Relaxed structures from a DFT study of an O vacancy near the interface of Si4O5N2 on Si(001)

They can include metastable forms and reference structures, such as a clean host or a free molecule. Learned potentials proposed many of the starting structures, and made any amorphous part.

A reaction's end (H7N22O53Si154, charge +1), relaxed in r2SCAN:
236
Lattice="11.5491 0 0 0 11.5491 0 -0.5436 -0.5228 28.8671" pbc="T T T"
O 10.908 7.311 0.165
O 3.304 11.321 0.326
O 0.397 11.35 0.307
Si 10.304 11.403 0.529
Si 9.296 3.844 0.567
O 5.144 6.025 0.586
Si 4.569 7.537 0.649
Si 4.946 11.257 0.633
Si 2.212 3.568 0.695
Si 5.199 3.284 0.832
Si 9.466 7.452 1.016
Si 2.272 7.586 1.021
Si 1.848 11.35 1.127
Si 9.565 1.787 1.81
O 5.571 8.075 1.816
Si 5.475 5.24 2.032
Si 1.803 5.531 2.043
Si 9.555 9.574 1.982
Si 5.49 1.457 2.138
Si 1.846 1.821 2.246
Si 9.385 5.512 2.227
Si 5.541 9.66 2.283
Si 1.819 9.42 2.382
Si 7.59 1.714 3.261
Si 11.355 1.852 3.411
Si 7.394 5.599 3.411
Si 11.406 5.552 3.431
Si 7.616 9.646 3.397
Si 3.662 5.559 3.512
Si 11.344 9.444 3.523
Si 3.705 1.714 3.637
Si 3.695 9.556 3.734
Si 7.5 3.642 4.726
Si 7.501 7.601 4.702
Si 7.586 -0.071 4.818
Si 11.358 7.488 4.815
Si 11.366 11.44 4.782
Si 3.705 3.678 4.912
Si 11.379 3.693 4.856
Si 3.705 7.508 4.875
Si 3.649 11.434 5.051
Si 9.409 7.521 6.133
Si 1.748 3.67 6.226
Si 5.65 3.66 6.207
Si 9.415 3.69 6.156
Si 1.74 7.521 6.182
Si 5.646 7.545 6.182
Si 1.672 11.422 6.247
Si 5.663 11.415 6.219
Si 9.481 11.432 6.189
Si 5.653 5.611 7.54
Si 9.42 5.616 7.533
Si 1.712 9.461 7.527
Si 5.623 9.47 7.545
Si 9.447 9.466 7.503
Si 1.727 1.77 7.601
Si 5.63 1.757 7.585
Si 9.457 1.783 7.563
Si 1.746 5.612 7.565
Si 3.682 1.742 8.906
Si 7.54 1.747 8.933
Si 11.369 1.767 8.946
Si 3.7 5.611 8.894
Si 7.534 5.614 8.938
Si 11.357 5.615 8.912
Si 3.653 9.48 8.859
Si 7.542 9.476 8.901
Si 11.361 9.469 8.894
Si 3.685 3.663 10.246
Si 3.663 7.569 10.226
Si -0.17 -0.175 10.296
Si 3.662 -0.179 10.264
Si 7.526 -0.172 10.305
Si -0.171 3.682 10.281
Si 7.523 3.667 10.266
Si -0.169 7.567 10.257
Si 7.532 7.566 10.265
Si 5.564 -0.173 11.641
Si 1.774 3.645 11.622
Si 9.441 3.63 11.602
Si 5.597 3.67 11.614
Si 1.759 7.535 11.63
Si 5.577 7.632 11.584
Si 9.465 7.579 11.607
Si 1.769 -0.183 11.667
Si 9.459 -0.172 11.662
Si 9.486 5.593 12.833
Si 5.548 5.675 12.836
Si 1.746 1.742 13.043
Si 5.557 1.744 12.998
Si 9.445 1.743 13.034
Si 1.765 5.571 12.952
Si 1.821 9.44 13.041
Si 9.45 9.469 13.039
Si 5.59 9.497 13.069
Si 7.524 5.735 14.039
Si -0.206 5.422 14.237
Si 3.707 5.665 14.295
Si -0.134 9.377 14.335
Si -0.188 1.693 14.422
Si 7.479 1.709 14.351
Si 3.671 1.808 14.423
Si 7.527 9.561 14.44
Si 3.709 9.455 14.518
Si 7.345 3.825 15.303
Si -0.115 7.353 15.509
Si 7.529 7.521 15.571
Si 3.634 3.801 15.734
Si -0.197 11.251 15.738
Si 3.718 -0.096 15.818
Si -0.251 3.599 15.826
Si 7.55 -0.1 15.946
Si 3.749 7.467 15.858
Si 9.092 3.867 16.759
Si 5.64 4.429 16.811
Si 9.496 7.093 16.754
Si 5.788 6.786 16.943
Si 1.699 6.883 16.905
Si 1.7 0.188 16.996
H 1.651 1.684 17.041
Si 1.721 4.385 17.024
Si 9.568 -0.164 17.266
Si 5.577 -0.047 17.301
N 9.302 5.444 17.41
O 8.378 2.79 17.853
H 9.924 1.083 18.025
O 1.391 7.832 18.227
O 5.362 10.109 18.209
N 5.699 1.33 18.441
O 6.066 3.939 18.363
N 9.769 7.66 18.399
O 2.019 3.735 18.529
O 6.288 6.989 18.503
O 9.504 10.296 18.493
Si 6.948 2.6 18.629
Si 9.699 6.033 18.941
Si 1.863 -0.08 19.318
Si 9.374 8.964 19.397
O 11.131 5.465 19.468
N 3.564 -0.088 19.606
O 3.423 8.68 19.581
Si 4.442 9.947 19.556
Si 1.82 8.371 19.677
Si 4.568 1.327 19.786
Si 7.132 7.086 19.883
N 1.093 1.558 19.994
Si 2.012 3.148 20.02
N 7.795 8.694 20.011
N 1.186 9.996 20.037
O 7.444 2.319 20.142
N 8.487 5.951 20.125
Si 11.118 1.445 20.6
N 3.529 2.561 20.564
O 1.343 7.136 20.695
Si 0.431 5.74 20.827
O 10.357 9.047 20.755
O 5.422 9.743 20.82
O 7.594 -0.282 20.855
O 10.612 0.004 20.933
H 6.14 6.862 20.935
O 1.353 4.345 20.972
O 10.184 2.589 21.131
Si 7.026 9.765 21.088
Si -0.082 10.152 21.181
N 5.371 1.155 21.346
Si 7.05 1.193 21.262
Si 8.997 5.701 21.739
N 10.738 5.873 22.04
H 2.882 0.576 22.07
Si 3.896 1.636 22.08
O 8.532 4.232 22.265
Si 9.138 2.768 22.442
O 7.938 1.69 22.526
O 8.104 6.769 22.549
O 7.311 9.307 22.623
O 0.56 10.389 22.65
Si 7.219 7.855 23.342
O 5.635 7.454 23.373
O 3.96 2.064 23.647
O 10.066 2.547 23.714
Si 10.951 6.183 23.735
H 1.247 4.744 23.753
O 10.797 7.774 24.057
Si 0.999 10.914 24.166
H 7.023 4.458 24.308
N 0.848 5.479 24.322
O 3.215 8.112 24.333
O 2.494 -0.021 24.363
O 0.007 0.588 24.529
O 9.628 5.566 24.46
Si 4.695 7.531 24.694
Si 3.579 1.066 24.927
N 7.828 7.775 24.937
Si 10.482 1.687 25.022
N 0.865 9.513 25.122
N 7.094 4.977 25.171
Si 8.368 6.109 25.335
Si 10.891 8.775 25.343
O 4.903 0.283 25.424
O 4.587 6.043 25.371
O 9.782 9.941 25.43
Si 2.188 8.526 25.543
O 9.225 0.937 25.695
N 5.363 8.637 25.827
O -0.461 2.768 26.029
Si 1.343 5.57 25.981
N 7.262 10.568 26.031
O 3.019 1.981 26.132
Si 7.041 8.847 26.056
Si 5.718 5.164 26.176
O 1.799 7.103 26.214
Si 8.89 11.011 26.282
O 2.47 4.493 26.411
O 2.946 9.414 26.645
Si 5.922 -0.065 26.663
O 10.869 7.925 26.709
N 5.089 3.689 26.798
Si 3.397 3.308 27.031
N -0.003 5.274 27.018
N 8.857 6.172 26.954
Si 4.435 9.121 27.179
O 6.485 1.316 27.295
Si -0.38 3.636 27.387
O 6.282 6.053 27.422
Si 10.447 6.527 27.432
O 7.437 8.395 27.57
Si 6.074 2.767 27.933
N 5.091 10.553 27.885
O 9.21 10.96 27.867
Si 7.613 6.809 27.967
O 4.343 7.897 28.211
O 0.715 2.858 28.261
O 9.866 3.604 28.3
O 7.423 3.463 28.484
H 1.204 7.297 28.533
N 3.191 2.991 28.74

A reaction's end (H7N22O53Si154, charge +1), relaxed in r2SCAN:
236
Lattice="11.5491 0 0 0 11.5491 0 -0.5436 -0.5228 28.8671" pbc="T T T"
O 10.914 7.299 0.164
O 0.396 11.346 0.292
O 3.303 11.318 0.317
Si 10.302 11.419 0.489
Si 2.187 3.55 0.638
Si 9.297 3.841 0.569
O 5.147 6.022 0.586
Si 4.569 7.533 0.647
Si 4.945 11.249 0.622
Si 5.192 3.281 0.824
Si 9.47 7.447 1.009
Si 2.269 7.584 1.01
Si 1.845 11.346 1.115
Si 9.558 1.787 1.808
O 5.556 8.072 1.827
Si 5.467 5.235 2.033
Si 1.786 5.519 2.011
Si 9.548 9.582 1.957
Si 5.482 1.455 2.133
Si 1.832 1.824 2.223
Si 9.375 5.513 2.229
Si 5.532 9.66 2.282
Si 1.815 9.419 2.375
Si 7.58 1.719 3.262
Si 11.35 1.857 3.408
Si 7.385 5.604 3.415
Si 11.402 5.557 3.425
Si 7.613 9.652 3.389
Si 3.642 5.558 3.498
Si 11.335 9.455 3.51
Si 3.691 1.724 3.625
Si 3.686 9.563 3.735
Si 7.491 3.65 4.734
Si 7.493 7.608 4.706
Si 7.578 -0.066 4.818
Si 11.352 7.498 4.81
Si 11.36 11.447 4.781
Si 3.694 3.686 4.911
Si 11.376 3.702 4.857
Si 3.693 7.51 4.87
Si 3.636 11.447 5.047
Si 9.404 7.532 6.136
Si 9.474 -0.105 6.191
Si 1.742 3.684 6.236
Si 5.637 3.674 6.216
Si 9.411 3.701 6.161
Si 1.731 7.535 6.186
Si 5.633 7.555 6.186
Si 5.652 11.428 6.221
Si 1.664 -0.113 6.252
Si 9.417 5.629 7.54
Si 1.706 9.477 7.536
Si 9.442 9.48 7.508
Si 1.72 1.783 7.612
Si 5.62 1.769 7.594
Si 9.451 1.794 7.569
Si 1.741 5.63 7.58
Si 5.641 5.627 7.559
Si 5.611 9.483 7.552
Si 3.674 1.759 8.924
Si 7.533 1.763 8.942
Si 3.69 5.637 8.928
Si 11.352 5.633 8.929
Si 3.644 9.501 8.875
Si 7.535 9.493 8.907
Si 11.354 9.489 8.904
Si 11.361 1.783 8.959
Si 7.532 5.631 8.95
Si -0.177 -0.157 10.313
Si 3.655 -0.161 10.289
Si 7.523 -0.156 10.318
Si -0.177 3.698 10.299
Si 3.676 3.678 10.273
Si 7.521 3.683 10.278
Si -0.175 7.591 10.274
Si 3.655 7.607 10.265
Si 7.532 7.587 10.278
Si 9.436 3.648 11.623
Si 5.598 3.692 11.633
Si 9.462 7.613 11.629
Si 5.588 7.667 11.611
Si 1.758 -0.164 11.694
Si 5.566 -0.151 11.662
Si 9.454 -0.148 11.683
Si 1.761 3.657 11.654
Si 1.738 7.57 11.668
Si 9.476 5.622 12.843
Si 5.537 5.703 12.851
Si 5.563 1.765 13.021
Si 1.753 5.593 12.971
Si 1.736 1.749 13.086
Si 9.443 1.763 13.064
Si 1.795 9.479 13.096
Si 5.619 9.535 13.11
Si 9.447 9.504 13.076
Si 7.515 5.788 14.048
Si -0.221 5.451 14.251
Si 3.696 5.675 14.313
Si 7.484 1.745 14.39
Si 3.68 1.812 14.444
Si -0.169 9.434 14.421
Si -0.204 1.707 14.477
Si 3.719 9.453 14.522
Si 7.565 9.642 14.52
Si 7.335 3.875 15.301
Si -0.125 7.375 15.533
Si 7.512 7.57 15.593
Si 3.767 -0.115 15.806
Si -0.26 3.631 15.843
Si 3.621 3.807 15.752
Si -0.201 -0.24 15.886
Si 3.73 7.477 15.876
Si 7.647 0.014 16.073
Si 9.079 3.901 16.758
Si 5.627 4.452 16.809
Si 9.476 7.126 16.76
Si 1.684 6.877 16.928
Si 1.78 0.153 17.01
Si 5.771 6.804 16.954
H 1.766 1.652 17.058
Si 1.712 4.377 17.058
Si 5.599 -0.043 17.322
N 9.29 5.48 17.412
Si 9.706 0.203 17.606
O 8.363 2.786 17.827
O 1.357 7.821 18.243
O 5.403 10.12 18.252
N 5.65 1.355 18.426
O 6.069 3.965 18.36
N 9.767 7.707 18.413
O 1.982 3.709 18.544
O 6.274 6.979 18.517
Si 6.917 2.604 18.603
O 9.174 10.384 18.76
Si 9.713 6.045 18.942
Si 1.838 -0.086 19.33
O 11.145 5.49 19.446
H 8.567 10.87 19.392
O 3.411 8.659 19.549
N 3.552 -0.115 19.607
Si 9.338 8.848 19.551
Si 4.42 9.932 19.559
Si 1.807 8.351 19.693
Si 4.525 1.315 19.782
Si 10.823 1.287 19.939
N 1.006 1.468 19.88
Si 7.095 6.987 19.913
Si 1.901 3.028 20.012
N 1.169 9.968 20.048
O 7.42 2.276 20.098
N 8.501 5.922 20.118
N 7.751 8.596 20.105
N 3.451 2.493 20.57
O 7.534 -0.352 20.743
O 1.365 7.092 20.701
O 10.569 -0.042 20.831
O 10.114 2.462 20.822
Si 0.443 5.696 20.825
O 10.363 9.002 20.827
H 6.098 6.697 20.942
O 5.365 9.687 20.855
O 1.296 4.271 20.961
Si 6.956 9.698 21.128
Si 7.033 1.162 21.223
Si -0.097 10.192 21.19
N 5.359 1.141 21.332
Si 9.015 5.63 21.737
N 10.744 5.857 22.03
H 2.9 0.482 22.083
Si 3.864 1.585 22.075
Si 9.255 2.64 22.227
O 8.622 4.124 22.19
O 8.013 1.594 22.427
O 8.087 6.692 22.54
O 7.296 9.28 22.656
O 0.522 10.431 22.666
Si 7.227 7.798 23.345
O 5.641 7.414 23.367
O 10.194 2.416 23.51
O 3.946 2.035 23.635
Si 10.956 6.153 23.725
H 1.197 4.665 23.769
O 10.797 7.739 24.066
Si 1.008 10.906 24.179
N 0.857 5.453 24.306
O 3.229 8.089 24.324
O 2.521 -0.068 24.366
H 7.075 4.356 24.352
O 9.629 5.525 24.44
O 0.067 0.573 24.653
Si 4.704 7.506 24.69
Si 3.586 1.038 24.92
Si 10.479 1.679 24.929
N 7.839 7.736 24.933
N 0.875 9.482 25.105
N 7.104 4.945 25.172
Si 8.383 6.07 25.332
Si 10.901 8.756 25.337
O 4.922 0.272 25.415
O 4.597 6.022 25.372
O 9.789 9.922 25.411
Si 2.197 8.504 25.529
O 9.196 0.925 25.566
N 5.378 8.615 25.819
O 10.964 2.818 25.952
Si 1.348 5.549 25.965
Si 7.058 8.828 26.045
N 7.272 10.55 26.021
O 3.028 1.955 26.126
Si 5.728 5.141 26.172
O 1.801 7.081 26.198
Si 8.899 11.022 26.229
O 2.477 4.471 26.389
O 2.957 9.386 26.637
Si 5.934 -0.082 26.656
O 10.873 7.919 26.714
N 5.095 3.668 26.793
Si 3.4 3.288 27.014
N 0.004 5.261 27.008
N 8.873 6.147 26.951
Si 4.447 9.102 27.169
O 6.492 1.297 27.3
Si -0.402 3.621 27.342
O 6.293 6.036 27.414
Si 10.461 6.516 27.43
O 7.457 8.378 27.558
O 9.237 11.027 27.817
Si 6.079 2.751 27.93
N 5.097 10.538 27.877
Si 7.626 6.79 27.956
O 0.728 2.825 28.168
O 4.361 7.886 28.21
O 9.896 3.594 28.33
O 7.434 3.449 28.471
H 1.21 7.311 28.521
N 3.188 2.982 28.726

A reaction's end (H7N22O53Si154, charge +1), relaxed in r2SCAN:
236
Lattice="11.5491 0 0 0 11.5491 0 -0.5436 -0.5228 28.8671" pbc="T T T"
O 10.904 7.321 0.174
O 0.386 11.345 0.31
O 3.296 11.315 0.326
Si 10.292 11.399 0.521
Si 9.289 3.848 0.586
O 5.144 6.02 0.59
Si 4.565 7.531 0.647
Si 4.939 11.249 0.625
Si 2.223 3.561 0.688
Si 5.214 3.283 0.828
Si 9.457 7.449 1.012
Si 2.267 7.581 1.018
Si 1.84 11.345 1.123
Si 9.556 1.782 1.81
O 5.561 8.071 1.821
Si 5.47 5.237 2.037
Si 1.794 5.525 2.036
Si 9.541 9.572 1.978
Si 5.486 1.452 2.132
Si 1.841 1.817 2.241
Si 9.361 5.517 2.24
Si 5.53 9.657 2.28
Si 1.81 9.414 2.378
Si 7.581 1.71 3.261
Si 11.348 1.847 3.407
Si 11.394 5.547 3.426
Si 7.378 5.604 3.426
Si 7.605 9.645 3.395
Si 3.65 5.555 3.509
Si 11.332 9.44 3.517
Si 3.7 1.71 3.63
Si 3.684 9.553 3.732
Si 7.487 3.639 4.729
Si 7.487 7.605 4.709
Si 7.575 -0.074 4.819
Si 11.346 7.483 4.809
Si 11.355 11.435 4.777
Si 3.694 3.673 4.908
Si 11.367 3.689 4.852
Si 3.694 7.504 4.871
Si 3.639 11.432 5.047
Si 9.398 7.517 6.132
Si 1.736 3.664 6.22
Si 5.635 3.656 6.209
Si 9.404 3.685 6.155
Si 1.728 7.517 6.175
Si 5.631 7.544 6.184
Si 1.661 11.418 6.241
Si 5.652 11.411 6.218
Si 9.471 11.427 6.188
Si 5.636 5.61 7.541
Si 9.406 5.612 7.531
Si 1.7 9.456 7.52
Si 5.608 9.467 7.547
Si 9.436 9.462 7.503
Si 1.714 1.764 7.596
Si 5.615 1.752 7.586
Si 9.445 1.777 7.563
Si 1.732 5.607 7.556
Si 3.665 1.734 8.904
Si 7.526 1.743 8.933
Si 11.358 1.761 8.944
Si 3.679 5.607 8.892
Si 7.52 5.609 8.937
Si 11.346 5.609 8.906
Si 3.636 9.475 8.857
Si 7.529 9.469 8.9
Si 11.352 9.463 8.89
Si 3.667 3.658 10.239
Si 3.637 7.567 10.226
Si -0.178 -0.183 10.292
Si 7.509 -0.179 10.303
Si -0.18 3.678 10.277
Si 7.508 3.664 10.266
Si -0.177 7.561 10.253
Si 7.516 7.56 10.265
Si 3.641 11.362 10.262
Si 5.544 -0.181 11.637
Si 1.762 3.643 11.621
Si 9.431 3.632 11.595
Si 5.574 3.667 11.607
Si 1.737 7.529 11.644
Si 5.554 7.611 11.576
Si 9.457 7.567 11.6
Si 1.754 -0.19 11.675
Si 9.449 -0.179 11.651
Si 9.487 5.59 12.836
Si 5.527 5.663 12.841
Si 1.742 1.739 13.042
Si 5.522 1.741 12.988
Si 9.438 1.737 13.015
Si 1.763 5.563 12.96
Si 9.436 9.463 13.027
Si 1.8 9.44 13.064
Si 5.537 9.478 13.05
Si 7.514 5.719 14.022
Si -0.203 5.42 14.242
Si 7.462 1.719 14.305
Si 3.698 5.652 14.318
Si -0.199 1.724 14.407
Si 3.653 1.803 14.441
Si -0.173 9.363 14.361
Si 7.493 9.494 14.388
Si 3.686 9.438 14.542
Si 7.364 3.818 15.295
Si -0.119 7.336 15.537
Si 7.511 7.485 15.572
Si -0.168 -0.245 15.748
Si 3.657 -0.106 15.831
Si 7.395 -0.13 15.844
Si -0.226 3.607 15.838
Si 3.636 3.792 15.764
Si 3.732 7.45 15.886
Si 9.12 3.827 16.75
Si 5.669 4.4 16.811
Si 9.478 7.051 16.755
H 1.627 1.679 17.023
Si 5.777 6.76 16.96
Si 1.687 6.888 16.962
Si 9.412 11.088 16.98
Si 1.685 0.184 17.092
Si 1.736 4.374 17.086
Si 5.509 -0.069 17.316
N 9.302 5.406 17.428
O 8.415 2.636 17.745
O 5.352 10.079 18.204
O 6.164 3.899 18.334
O 1.375 7.873 18.252
N 5.715 1.305 18.424
N 9.752 7.659 18.381
O 9.435 10.3 18.381
O 6.299 6.956 18.506
Si 7.003 2.529 18.588
O 2.026 3.698 18.562
H 10.368 1.609 18.836
Si 9.716 6.028 18.954
Si 1.875 -0.016 19.436
Si 9.361 8.965 19.385
O 11.157 5.486 19.466
N 3.599 -0.078 19.609
O 3.423 8.68 19.591
Si 4.439 9.944 19.57
Si 1.813 8.4 19.718
Si 4.606 1.334 19.804
Si 7.145 7.067 19.889
N 7.789 8.685 19.991
N 1.144 1.528 20.066
O 7.529 2.264 20.085
Si 2.014 3.084 20.068
N 8.504 5.946 20.131
N 1.214 10.023 20.095
Si 10.966 1.491 20.182
N 3.581 2.565 20.582
O 1.353 7.138 20.707
O 10.356 9.102 20.698
O 7.621 -0.314 20.83
O 10.606 0.052 20.806
Si 0.459 5.727 20.84
O 5.429 9.736 20.824
H 6.149 6.853 20.938
O 1.383 4.344 20.975
O 10.299 2.607 21.144
Si 7.032 9.751 21.087
Si 7.129 1.179 21.246
Si -0.118 10.256 21.163
N 5.447 1.177 21.342
Si 9.014 5.67 21.749
N 10.753 5.871 22.042
H 3.001 0.533 22.078
Si 3.965 1.636 22.09
O 8.57 4.198 22.255
Si 9.254 2.746 22.394
O 8.043 1.663 22.483
O 8.107 6.74 22.549
O 7.326 9.281 22.615
O 0.468 10.45 22.668
Si 7.226 7.831 23.338
O 5.64 7.443 23.368
O 3.997 2.067 23.658
O 10.089 2.568 23.742
Si 10.961 6.174 23.737
H 1.188 4.669 23.793
O 10.807 7.761 24.073
Si 0.971 10.942 24.167
O 2.478 -0.004 24.343
H 7.069 4.401 24.336
N 0.857 5.465 24.325
O 3.222 8.109 24.322
O 9.636 5.556 24.46
O 0.011 0.6 24.635
Si 4.697 7.521 24.686
Si 3.574 1.063 24.919
N 7.829 7.76 24.936
Si 10.46 1.702 25.044
N 0.867 9.519 25.107
N 7.105 4.966 25.173
Si 8.379 6.097 25.333
Si 10.898 8.779 25.344
O 4.886 0.263 25.427
O 4.593 6.034 25.366
O 9.778 9.937 25.429
Si 2.188 8.533 25.523
O 9.192 0.939 25.693
N 5.364 8.622 25.826
Si 1.348 5.572 25.982
Si 7.042 8.836 26.05
N 7.255 10.556 26.027
O 3.02 1.982 26.128
O 11.016 2.788 26.078
Si 5.725 5.156 26.168
O 1.795 7.11 26.198
Si 8.881 11.01 26.272
O 2.478 4.499 26.424
O 2.948 9.41 26.636
Si 5.914 -0.08 26.656
O 10.873 7.941 26.722
N 5.096 3.682 26.797
Si 3.402 3.305 27.026
N 0.011 5.288 27.036
N 8.867 6.17 26.955
Si 4.432 9.108 27.171
O 6.473 1.301 27.295
Si -0.379 3.657 27.417
O 6.285 6.044 27.419
Si 10.455 6.54 27.438
O 7.437 8.389 27.567
Si 6.086 2.76 27.921
N 5.088 10.538 27.885
O 9.2 10.958 27.863
Si 7.616 6.802 27.958
O 0.736 2.857 28.249
O 4.336 7.889 28.21
O 7.456 3.438 28.448
O 9.917 3.666 28.401
H 1.207 7.3 28.528
N 3.205 2.986 28.741

A reaction's end (H7N22O53Si154, charge +1), relaxed in r2SCAN:
236
Lattice="11.5491 0 0 0 11.5491 0 -0.5436 -0.5228 28.8671" pbc="T T T"
O 10.906 7.281 0.169
O 0.392 11.347 0.296
O 3.299 11.321 0.323
Si 10.298 11.418 0.497
Si 2.176 3.55 0.646
Si 9.292 3.834 0.557
O 5.143 6.021 0.588
Si 4.94 11.251 0.628
Si 4.565 7.532 0.652
Si 5.179 3.277 0.827
Si 9.463 7.443 1.011
Si 2.265 7.583 1.012
Si 1.841 11.346 1.118
Si 9.555 1.786 1.81
O 5.549 8.068 1.838
Si 5.464 5.231 2.033
Si 1.784 5.52 2.016
Si 9.549 9.578 1.958
Si 5.479 1.454 2.137
Si 1.829 1.822 2.229
Si 9.379 5.505 2.223
Si 5.531 9.659 2.285
Si 1.814 9.418 2.376
Si 7.578 1.717 3.262
Si 11.348 1.856 3.41
Si 7.387 5.596 3.41
Si 11.4 5.555 3.425
Si 7.613 9.648 3.387
Si 3.642 5.556 3.5
Si 11.335 9.453 3.511
Si 3.689 1.722 3.629
Si 3.684 9.563 3.736
Si 7.492 3.646 4.734
Si 7.496 7.603 4.699
Si 7.579 -0.07 4.817
Si 11.353 7.496 4.809
Si 11.361 11.445 4.781
Si 3.695 3.685 4.913
Si 11.377 3.7 4.858
Si 3.694 7.509 4.87
Si 3.637 11.445 5.049
Si 9.405 7.529 6.131
Si 9.476 -0.108 6.189
Si 1.744 3.682 6.237
Si 5.639 3.672 6.216
Si 9.413 3.698 6.159
Si 1.733 7.532 6.185
Si 5.638 7.552 6.18
Si 5.654 11.425 6.219
Si 1.665 11.433 6.253
Si 9.42 5.627 7.535
Si 1.709 9.473 7.535
Si 5.617 9.479 7.548
Si 9.445 9.476 7.504
Si 1.724 1.78 7.612
Si 5.625 1.766 7.592
Si 9.456 1.791 7.566
Si 1.745 5.628 7.579
Si 5.646 5.627 7.554
Si 3.68 1.754 8.922
Si 7.539 1.76 8.937
Si 3.696 5.637 8.922
Si 7.537 5.63 8.944
Si 11.353 5.632 8.925
Si 3.65 9.495 8.872
Si 7.541 9.489 8.903
Si 11.356 9.485 8.902
Si 11.365 1.78 8.956
Si -0.174 -0.16 10.309
Si 3.663 -0.167 10.284
Si 7.531 -0.158 10.312
Si -0.173 3.696 10.293
Si 3.688 3.678 10.264
Si 7.528 3.682 10.27
Si -0.174 7.588 10.272
Si 3.66 7.602 10.265
Si 7.541 7.583 10.272
Si 9.44 3.647 11.617
Si 1.772 3.664 11.636
Si 5.609 3.686 11.626
Si 9.466 7.611 11.632
Si 5.599 7.656 11.603
Si 1.764 -0.168 11.684
Si 5.576 -0.161 11.655
Si 9.459 -0.151 11.681
Si 1.739 7.571 11.665
Si 9.483 5.617 12.842
Si 5.557 5.694 12.847
Si 5.582 1.756 13.011
Si 1.759 5.592 12.964
Si 1.75 1.757 13.056
Si 9.445 1.764 13.057
Si 1.788 9.479 13.096
Si 5.637 9.521 13.097
Si 9.449 9.504 13.078
Si 7.529 5.772 14.056
Si -0.213 5.46 14.251
Si 3.708 5.673 14.296
Si -0.182 1.732 14.441
Si 7.492 1.721 14.397
Si 3.688 1.813 14.418
Si -0.175 9.456 14.433
Si 3.731 9.438 14.492
Si 7.567 9.625 14.527
Si 7.34 3.852 15.301
Si -0.13 7.386 15.532
Si 7.54 7.55 15.601
Si 3.633 3.803 15.732
Si 3.803 -0.126 15.761
Si -0.262 3.629 15.839
Si -0.241 -0.174 15.86
Si 3.755 7.474 15.86
Si 7.644 -0.011 16.088
Si 9.067 3.863 16.777
Si 5.631 4.448 16.801
Si 9.494 7.093 16.791
Si 1.796 0.096 16.914
Si 1.7 6.886 16.89
Si 1.725 4.41 17.015
Si 5.789 6.8 16.954
H 1.839 1.598 17.069
Si 5.596 -0.057 17.317
N 9.289 5.435 17.428
Si 9.665 0.067 17.649
O 8.345 2.752 17.852
O 1.393 7.78 18.241
O 5.371 10.095 18.22
O 6.044 3.945 18.35
N 5.626 1.334 18.435
N 9.781 7.641 18.437
O 2.015 3.791 18.54
O 6.275 6.983 18.518
O 9.527 10.256 18.546
H 0.881 1.791 18.573
Si 6.892 2.59 18.622
Si 9.692 6.01 18.964
Si 1.866 -0.231 19.222
O 11.123 5.435 19.48
Si 9.392 8.928 19.459
N 3.538 -0.151 19.6
N 0.891 1.574 19.579
O 3.431 8.626 19.57
Si 4.445 9.897 19.56
Si 1.828 8.308 19.69
Si 4.498 1.291 19.781
Si 10.624 1.249 19.868
Si 7.127 7.062 19.899
Si 1.929 3.149 20.012
N 7.798 8.666 20.03
N 1.184 9.924 20.023
O 7.343 2.309 20.139
N 8.472 5.923 20.133
N 3.391 2.469 20.568
O 1.356 7.083 20.71
O 7.536 -0.298 20.832
O 10.025 2.428 20.825
Si 0.408 5.715 20.848
O 10.369 9.02 20.808
O 5.41 9.694 20.833
O 10.71 0.005 20.886
H 6.128 6.84 20.943
O 1.307 4.307 21.001
Si 7.016 9.735 21.097
Si -0.073 10.163 21.186
N 5.3 1.137 21.338
Si 6.987 1.175 21.263
Si 8.989 5.642 21.746
N 10.722 5.87 22.046
H 2.819 0.491 22.079
Si 3.813 1.57 22.083
Si 9.2 2.646 22.25
O 8.61 4.142 22.211
O 7.924 1.656 22.487
O 8.07 6.689 22.563
O 7.318 9.268 22.625
O 0.583 10.356 22.656
Si 7.214 7.811 23.341
O 5.625 7.435 23.372
O 10.171 2.411 23.507
O 3.903 2.025 23.637
Si 10.938 6.158 23.741
H 1.165 4.655 23.781
O 10.784 7.742 24.081
Si 1.011 10.877 24.17
N 0.844 5.456 24.309
O 3.214 8.095 24.338
O 2.518 -0.088 24.38
H 7.059 4.365 24.352
O 9.618 5.524 24.458
O 0.053 0.55 24.591
Si 4.693 7.516 24.697
Si 3.571 1.029 24.933
Si 10.483 1.664 24.914
N 7.823 7.744 24.936
N 0.864 9.478 25.129
N 7.089 4.949 25.175
Si 8.364 6.078 25.335
O 4.918 0.281 25.419
O 4.584 6.03 25.377
Si 10.89 8.752 25.357
O 9.78 9.918 25.43
Si 2.186 8.498 25.549
O 9.206 0.922 25.577
N 5.366 8.625 25.826
O 11.004 2.793 25.934
Si 1.334 5.544 25.969
Si 7.048 8.834 26.049
N 7.266 10.556 26.027
O 3.014 1.948 26.137
Si 5.713 5.145 26.175
O 1.792 7.072 26.211
Si 8.893 11.023 26.24
O 2.462 4.463 26.388
Si 5.928 -0.076 26.661
O 10.867 7.91 26.729
O 2.945 9.379 26.659
N 5.081 3.671 26.795
Si 3.388 3.285 27.019
N -0.012 5.247 27.007
N 8.856 6.15 26.954
Si 4.441 9.106 27.179
O 6.489 1.304 27.303
Si -0.409 3.602 27.329
O 6.279 6.04 27.418
Si 10.447 6.503 27.434
O 7.445 8.382 27.564
O 9.226 11.029 27.829
Si 6.065 2.754 27.934
N 5.089 10.545 27.881
Si 7.612 6.794 27.96
O 0.709 2.821 28.184
O 4.366 7.891 28.223
O 9.861 3.556 28.281
O 7.409 3.459 28.491
H 1.201 7.306 28.525
N 3.174 2.983 28.73
